Relaxed structures from a DFT study of O on N's site in a stack of orthorhombic Hf0.5Zr0.5O2 between TiN(111) electrodes

They can include metastable forms and reference structures, such as a clean host or a free molecule. Learned potentials proposed many of the starting structures, and made any amorphous part.

A periodic cell (Hf36N59O145Ti80Zr36, net moment 1.3 μB), relaxed in r2SCAN:
356
Lattice="15.1531 0 0 0 10.5307 0 -2.4378 1.1262 24.9902" pbc="T T T"
Ti 11.772 0.079 -0.001
Ti 8.751 0.153 0
Ti 1.106 2.756 0.04
Ti 4.073 2.843 0.019
Ti 10.153 2.768 0.015
Ti 1.087 8.021 0.035
Ti 4.1 8.106 0.009
Ti 2.662 0.159 0.084
Ti 2.651 5.434 0.084
N 7.176 1.087 1.05
N 10.214 6.299 1.002
N 1.109 1.021 1.141
N 10.251 1.024 1.085
N 4.147 1.082 1.125
N 13.25 1.052 1.095
N 5.646 3.721 1.071
N 8.685 3.701 1.059
N 11.722 3.666 1.061
N 14.729 3.665 1.096
N 4.133 6.341 1.132
N 7.168 6.348 1.065
N 13.234 6.298 1.069
N 2.597 8.949 1.14
N 8.686 8.945 1.069
N 11.736 8.919 1.095
N 14.749 8.937 1.122
N 5.649 8.984 1.095
N 2.599 3.682 1.151
N 1.116 6.289 1.151
Ti 10.21 4.585 2.244
Ti 8.687 7.192 2.226
Ti 8.685 1.932 2.264
Ti 11.731 1.928 2.273
Ti 14.741 1.916 2.329
Ti 2.617 1.956 2.339
Ti 5.651 1.954 2.279
Ti 1.045 4.515 2.277
Ti 4.189 4.545 2.279
Ti 13.234 4.544 2.283
Ti 7.18 4.562 2.263
Ti 5.649 7.225 2.268
Ti 11.728 7.198 2.261
Ti 14.748 7.175 2.327
Ti 2.615 7.271 2.297
Ti 1.094 9.826 2.338
Ti 4.152 9.842 2.322
Ti 7.177 9.83 2.266
Ti 10.21 9.838 2.301
Ti 13.24 9.8 2.297
N 5.661 0.199 3.516
N 8.703 0.181 3.504
N 11.727 0.17 3.532
N 7.178 2.818 3.499
N 10.213 2.807 3.508
N 13.231 2.805 3.545
N 8.703 5.445 3.486
N 11.718 5.434 3.508
N 5.648 5.457 3.513
N 7.184 8.08 3.499
N 10.213 8.063 3.507
N 13.227 8.064 3.548
N 2.615 0.171 3.57
N 14.739 0.174 3.568
N 1.103 2.813 3.577
N 4.128 2.819 3.556
O 2.617 5.434 3.574
N 14.748 5.434 3.559
N 1.101 8.063 3.576
N 4.13 8.065 3.551
Ti 7.197 1.039 4.712
Ti 8.707 3.685 4.71
Ti 7.183 6.314 4.703
Ti 10.205 6.332 4.739
Ti 8.698 8.953 4.722
Ti 1.103 1.046 4.833
Ti 4.137 1.049 4.784
Ti 13.205 1.032 4.803
Ti 10.209 1.063 4.758
Ti -0.409 3.696 4.786
Ti 5.64 3.681 4.756
Ti 11.708 3.686 4.781
Ti 4.188 6.338 4.841
Ti 13.193 6.292 4.781
Ti 2.631 8.94 4.82
Ti -0.417 8.963 4.792
Ti 5.66 8.958 4.75
Ti 11.708 8.95 4.797
Ti 2.631 3.623 4.874
Ti 1.059 6.345 4.87
N 5.702 1.947 5.938
N 8.701 1.922 5.929
N 10.206 4.539 5.933
N 7.191 4.579 5.875
N 5.674 7.214 5.934
N 8.696 7.183 5.927
N 10.194 9.81 5.939
N 7.186 9.866 5.91
N -0.436 1.926 6.007
N 2.639 1.897 6.014
N 11.718 1.954 5.968
N 4.153 4.543 5.987
N 1.107 4.575 5.998
N 13.182 4.593 6.001
N -0.439 7.192 5.999
N 2.629 7.163 5.989
N 11.709 7.216 5.967
N 1.093 9.833 6.01
N 4.162 9.817 5.962
N 13.171 9.858 6.01
Ti 7.229 2.863 7.015
Ti 5.728 5.428 7.01
Ti 8.693 5.399 7.043
Ti 7.18 8.105 6.984
Ti 5.655 10.741 7.026
Ti 1.09 2.821 7.149
Ti 10.214 2.767 7.112
Ti 13.25 2.869 7.102
Ti -0.461 5.417 7.123
Ti 11.632 5.502 7.09
Ti 10.207 8.039 7.112
Ti 4.197 8.099 7.117
Ti 13.251 8.126 7.09
Ti -0.493 10.69 7.135
Ti 8.7 10.696 7.05
Ti 11.616 10.775 7.111
Ti 4.222 2.796 7.152
Ti 2.652 5.394 7.154
Ti 1.088 8.085 7.151
Ti 2.679 10.659 7.152
O 5.819 9.019 8.134
O 5.848 3.687 8.191
O 7.17 6.357 8.16
O 1.21 1.115 8.354
O -0.555 3.526 8.443
O 8.713 3.623 8.435
O 1.157 6.399 8.367
O -0.574 8.787 8.437
O 4.245 0.928 8.489
O 9.924 1.027 8.501
O 9.96 6.274 8.47
O 8.707 8.819 8.458
Zr 2.682 2.268 9.553
Zr 10.466 4.481 9.571
Zr 0.747 4.725 9.582
Zr 2.62 7.551 9.576
Zr 10.462 9.763 9.572
Zr 0.723 9.99 9.578
Zr 8.097 1.854 9.729
Zr 13.121 1.719 9.826
Zr 4.931 4.429 9.847
Zr 13.098 7.019 9.831
Zr 8.103 7.114 9.78
Zr 4.833 9.656 9.791
O 6.668 0.596 10.614
O 6.647 3.174 10.724
O 11.738 3.194 10.701
O 6.659 5.841 10.701
O 6.614 8.441 10.703
O 11.714 8.462 10.709
O 11.713 0.56 10.822
O 11.708 5.826 10.813
O 1.786 0.724 11.007
O 1.38 3.273 10.983
O -0.81 5.555 11.037
O 1.773 5.983 11.036
O 1.317 8.556 11.026
O 9.178 0.505 11.088
O 9.204 3.128 11.121
O 9.176 5.776 11.075
O -0.805 10.805 11.075
O 4.011 2.906 11.163
O 9.175 8.379 11.181
O 3.953 8.159 11.256
O -1.113 2.798 11.446
O 13.996 8.046 11.484
O 4.391 10.698 11.603
O 4.397 5.421 11.656
Hf 7.74 9.748 11.937
Hf 5.538 1.801 12.005
Hf 10.575 1.843 12.047
Hf 12.912 4.409 12.034
Hf 7.755 4.474 11.964
Hf 5.515 7.082 12.023
Hf 10.585 7.106 12.065
Hf 12.899 9.681 12.055
Hf 0.486 1.79 12.206
Hf 2.709 4.445 12.176
Hf 0.471 7.06 12.222
Hf 2.707 9.703 12.161
O 6.899 0.668 13.241
O 11.901 0.621 13.318
O 6.466 3.3 13.259
O 11.523 3.266 13.284
O 6.902 5.934 13.269
O 11.909 5.885 13.308
O 11.514 8.531 13.296
O 6.461 8.572 13.254
O 1.435 3.166 13.475
O 1.773 5.797 13.504
O 1.43 8.431 13.496
O 1.772 11.068 13.492
O 8.861 3.994 13.745
O 9.53 1.365 13.795
O 9.532 6.623 13.799
O 8.844 9.27 13.757
O -0.604 1.279 13.923
O 4.538 1.409 13.91
O -1.251 3.973 13.864
O 3.779 3.952 13.939
O -0.605 6.542 13.938
O 4.542 6.682 13.942
O -1.258 9.243 13.882
O 3.774 9.23 13.948
Zr 7.84 2.242 14.564
Zr 12.897 2.205 14.62
Zr 10.517 4.839 14.593
Zr 5.463 4.87 14.56
Zr 7.836 7.511 14.559
Zr 12.899 7.477 14.626
Zr 5.456 10.132 14.556
Zr 10.5 10.109 14.596
Zr 2.842 2.167 14.73
Zr 2.836 7.438 14.739
Zr 0.398 4.791 14.763
Zr 0.404 10.061 14.758
O 6.489 3.489 15.845
O 6.481 8.752 15.845
O 6.87 0.845 15.85
O 11.885 0.849 15.9
O 11.527 3.478 15.875
O 6.876 6.107 15.859
O 11.886 6.112 15.889
O 11.523 8.747 15.877
O 1.771 0.857 16.014
O 1.437 3.479 16.037
O 1.771 6.124 16.022
O 1.431 8.748 16.046
O 8.882 2.821 16.341
O 8.878 8.085 16.338
O -1.221 2.805 16.407
O 4.45 5.428 16.367
O 9.506 5.431 16.376
O -1.229 8.065 16.42
O 4.448 10.698 16.365
O 9.495 10.706 16.378
O 3.832 2.808 16.459
O -0.616 5.437 16.499
O 3.827 8.077 16.465
O -0.619 10.704 16.496
Hf 5.512 1.893 17.103
Hf 10.519 1.9 17.14
Hf 7.836 4.522 17.128
Hf 5.509 7.157 17.098
Hf 10.522 7.168 17.125
Hf 7.827 9.793 17.124
Hf 2.811 4.54 17.223
Hf 12.866 4.518 17.169
Hf 2.812 9.805 17.223
Hf 12.861 9.787 17.172
Hf 0.424 1.895 17.263
Hf 0.424 7.162 17.271
O 6.508 3.235 18.402
O 11.511 3.266 18.436
O 6.836 5.878 18.428
O 11.864 5.899 18.44
O 6.492 8.505 18.416
O 11.508 8.525 18.432
O 6.833 11.145 18.438
O 1.75 5.816 18.528
O 1.753 11.087 18.521
O 11.856 11.158 18.457
O 1.442 3.189 18.593
O 1.446 8.455 18.597
O 4.447 1.349 18.791
O 4.442 6.616 18.778
O 9.477 1.388 18.882
O -1.26 3.982 18.916
O 3.832 3.96 18.927
O 8.841 3.996 18.922
O 9.478 6.636 18.862
O 3.83 9.233 18.934
O -1.26 9.251 18.918
O 8.84 9.267 18.885
O -0.619 1.35 19.009
O -0.617 6.615 19.017
Zr 7.839 2.228 19.74
Zr 12.869 2.244 19.724
Zr 5.457 4.871 19.666
Zr 10.485 4.894 19.694
Zr 7.842 7.478 19.701
Zr 12.864 7.514 19.719
Zr 5.446 10.148 19.684
Zr 10.468 10.148 19.709
Zr 2.883 2.163 19.776
Zr 0.384 4.811 19.794
Zr 2.896 7.427 19.78
Zr 0.389 10.077 19.788
O 1.703 0.952 21.041
O 6.433 3.55 20.998
O 11.414 3.545 21.058
O 4.202 5.776 21.111
O 1.708 6.216 21.055
O 6.769 6.153 21.093
O 11.882 6.174 21.06
O 6.426 8.79 21.061
O 11.444 8.819 21.054
O 4.186 11.037 21.13
O 6.739 11.43 21.098
O 11.903 11.445 21.092
O 1.409 3.592 21.243
O 1.399 8.854 21.244
O 8.924 8.206 21.326
O -1.262 2.975 21.41
O 3.87 3.088 21.431
O 9.403 5.624 21.373
O -1.254 8.237 21.409
O 3.862 8.339 21.436
O 9.417 10.914 21.364
O 8.847 2.93 21.474
O -0.716 5.521 21.491
O -0.7 10.79 21.489
Hf 7.892 9.802 22.12
Hf 0.286 1.94 22.177
Hf 5.336 1.998 22.215
Hf 7.877 4.623 22.166
Hf 2.85 4.741 22.234
Hf 0.277 7.188 22.191
Hf 5.352 7.228 22.216
Hf 2.832 9.969 22.221
Hf 10.487 2.014 22.267
Hf 12.79 4.64 22.276
Hf 10.47 7.262 22.274
Hf 12.818 9.889 22.257
O 12.2 3.034 23.621
O 4.599 5.689 23.609
O 11.084 5.657 23.583
O 12.226 8.313 23.626
O 10.968 10.952 23.629
O 4.739 11.069 23.646
O 6.34 3.057 23.664
O 1.627 5.755 23.666
O 1.63 11.034 23.656
O 7.766 11.003 23.765
O 0.195 3.049 23.856
O 0.214 8.328 23.855
Ti 10.803 3.936 24.931
Ti 4.715 4.022 24.925
Ti 9.307 6.511 24.91
Ti 6.197 6.586 24.92
Ti 12.343 6.573 24.949
Ti 10.835 9.206 24.936
Ti 4.682 9.286 24.92
Ti 3.213 1.306 24.98
Ti 12.322 1.297 24.967
Ti 3.223 6.606 24.959
Ti 7.792 9.216 24.987
